Relaxed surfaces of K2MnV2O7 (P42/mnm)

Miller indices refer to the conventional cell with roughly a = 8.4 Å, c = 11.1 Å. A slab's termination, or an adsorbate's site, needn't be the most stable one. Unless it was free, the lattice is the bulk crystal's, which may come from another functional.

A (001) slab (8 K, 4 Mn, 28 O and 8 V atoms), relaxed in r2SCAN+rVV10:
48
Lattice="8.4186 0 0 0 8.4186 0 0 0 26.7113" pbc="T T F"
K 6.951 1.428 8.123
K 5.184 5.366 8.259
O 5.529 3.05 9.375
O 2.944 5.533 9.389
O 5.794 7.752 9.45
O 2.811 0.865 9.524
O 0.554 2.576 9.458
O 7.499 5.59 9.543
O 0.141 8.246 9.463
V 1.24 1.132 10.09
V 7.287 7.178 10.118
Mn 0.003 4.134 10.57
Mn 4.238 8.415 10.584
V 5.413 3.045 11.034
V 2.971 5.444 11.021
O 4.992 1.512 11.645
O 4.194 4.235 11.596
O 1.454 4.964 11.649
O 1.199 1.151 11.743
O 6.901 3.492 11.727
O 3.463 6.943 11.688
O 7.255 7.232 11.764
K 7.226 1.209 13.345
K 2.68 2.672 13.342
K 5.739 5.747 13.372
K 1.193 7.21 13.37
O 1.164 1.187 14.95
O 4.955 1.476 15.026
O 1.517 4.927 14.987
O 7.22 7.269 14.97
O 6.965 3.455 15.064
O 4.225 4.184 15.118
O 3.426 6.908 15.068
V 5.447 2.976 15.692
V 3.006 5.375 15.679
Mn 4.181 0.004 16.13
Mn 8.415 4.284 16.143
V 1.131 1.24 16.595
V 7.179 7.287 16.623
O 0.919 2.829 17.171
O 5.608 7.554 17.19
O 8.277 0.172 17.25
O 2.624 0.667 17.265
O 5.474 2.888 17.325
O 2.889 5.37 17.338
O 7.864 5.843 17.255
K 3.234 3.054 18.455
K 1.467 6.991 18.591

A (001) slab (8 K, 4 Mn, 28 O and 8 V atoms, net moment 2 μB), relaxed in r2SCAN+rVV10 with the first 15 atoms held:
48
Lattice="8.4186 0 0 0 8.4186 0 0 0 25.1135" pbc="T T F"
K 6.874 1.544 11.758
K 3.001 3.001 11.758
K 5.418 5.418 11.758
K 1.544 6.874 11.758
O 0 0 13.433
O 5.383 3.036 13.356
O 3.036 5.383 13.356
O 2.713 0.748 13.461
O 0.748 2.713 13.461
O 7.671 5.706 13.461
O 5.706 7.671 13.461
V 1.186 1.186 14.085
V 7.233 7.233 14.085
Mn 4.209 0 14.546
Mn 0 4.209 14.546
O 1.312 1.183 7.745
O 7.107 7.235 7.745
O 4.209 4.209 8.105
O 4.989 1.472 8.264
O 6.974 3.387 8.31
O 1.445 5.032 8.31
O 3.43 6.947 8.264
V 5.363 3.044 8.773
V 3.055 5.375 8.773
Mn 4.209 0 9.035
Mn 0 4.209 9.025
V 1.217 1.178 9.323
V 7.202 7.24 9.323
O 0.778 2.763 9.941
O 7.64 5.656 9.941
O 0 0 9.972
O 2.746 0.73 10.035
O 5.673 7.688 10.035
O 5.284 3.096 10.418
O 3.134 5.323 10.418
V 5.402 3.022 14.996
V 3.017 5.397 14.996
O 4.209 4.209 15.637
O 4.913 1.488 15.715
O 6.934 3.508 15.722
O 1.484 4.911 15.722
O 3.506 6.931 15.715
O 1.145 1.147 15.772
O 7.273 7.271 15.772
K 7.19 1.228 16.988
K 2.692 2.684 17.037
K 5.727 5.734 17.037
K 1.228 7.191 16.988

A (101) slab (16 K, 8 Mn, 56 O and 16 V atoms), relaxed in r2SCAN+rVV10 with the first 40 atoms held:
96
Lattice="8.4186 0 0 0 13.9723 0 0 0 28.9452" pbc="T T F"
O 0 5.164 12.122
O 4.209 12.15 12.122
O 0.748 0.833 12.252
K 6.874 2.897 12.346
O 3.462 7.82 12.252
K 5.753 9.883 12.346
O 5.383 0.723 12.573
O 7.245 7.709 12.573
O 2.713 4.736 12.736
O 1.496 11.723 12.736
Mn 4.209 6.052 12.793
Mn 0 13.039 12.793
K 3.001 2.02 13.508
V 1.186 4.971 13.462
K 1.209 9.006 13.508
V 3.024 11.957 13.462
O 0.748 3.552 14.305
O 3.462 10.538 14.305
O 1.173 6.295 14.446
O 3.036 13.281 14.446
O 5.383 3.273 14.499
O 7.245 10.26 14.499
O 4.957 6.016 14.641
O 7.671 13.003 14.641
K 5.418 0.563 15.437
K 7.21 7.549 15.437
V 5.395 4.598 15.484
V 7.233 11.584 15.484
Mn 0 3.516 16.152
O 6.922 4.832 16.209
Mn 4.209 10.502 16.152
O 5.706 11.818 16.209
O 3.036 1.859 16.372
O 1.173 8.846 16.372
K 2.665 6.672 16.6
K 1.544 13.658 16.6
O 7.671 1.749 16.693
O 4.957 8.735 16.693
O 4.209 4.404 16.823
O 0 11.391 16.823
O 6.823 1.45 7.762
O 5.805 8.436 7.762
O 7.651 4.08 8.001
O 4.977 11.066 8.001
K 5.578 5.876 8.558
K 7.05 12.862 8.558
V 7.057 2.738 8.748
V 5.571 9.724 8.748
O 5.554 3.174 9.566
O 7.074 10.16 9.566
K 1.369 4.701 9.705
O 3.119 6.759 9.732
K 2.84 11.687 9.705
O 1.09 13.746 9.732
Mn 4.351 1.721 9.804
Mn 8.277 8.707 9.804
O 7.712 6.836 9.992
O 4.916 13.822 9.992
O 8.246 2.309 10.081
O 4.382 9.295 10.081
O 2.583 2.019 10.509
O 1.627 9.005 10.509
V 1.079 1.167 10.608
V 3.13 8.153 10.608
O 5.712 5.65 11.548
O 6.916 12.636 11.548
V 7.235 6.388 11.578
V 5.393 13.374 11.578
V 3.026 3.181 17.368
O 1.503 3.919 17.398
V 1.184 10.167 17.368
O 2.707 10.905 17.398
V 7.34 1.416 18.338
V 5.288 8.402 18.338
O 5.837 0.562 18.436
O 6.791 7.549 18.436
O 0.174 0.272 18.863
O 4.035 7.259 18.863
O 3.502 2.732 18.954
O 0.707 9.718 18.954
Mn 4.07 0.861 19.143
Mn 0.14 7.848 19.143
O 7.329 2.809 19.214
K 5.58 4.868 19.239
O 5.299 9.795 19.214
K 7.048 11.854 19.239
O 1.344 6.396 19.386
O 2.865 13.382 19.386
V 2.85 6.831 20.2
V 1.36 13.817 20.2
K 1.371 3.693 20.388
K 2.838 10.679 20.388
O 3.445 5.487 20.944
O 0.764 12.473 20.944
O 1.588 1.132 21.187
O 2.621 8.118 21.187
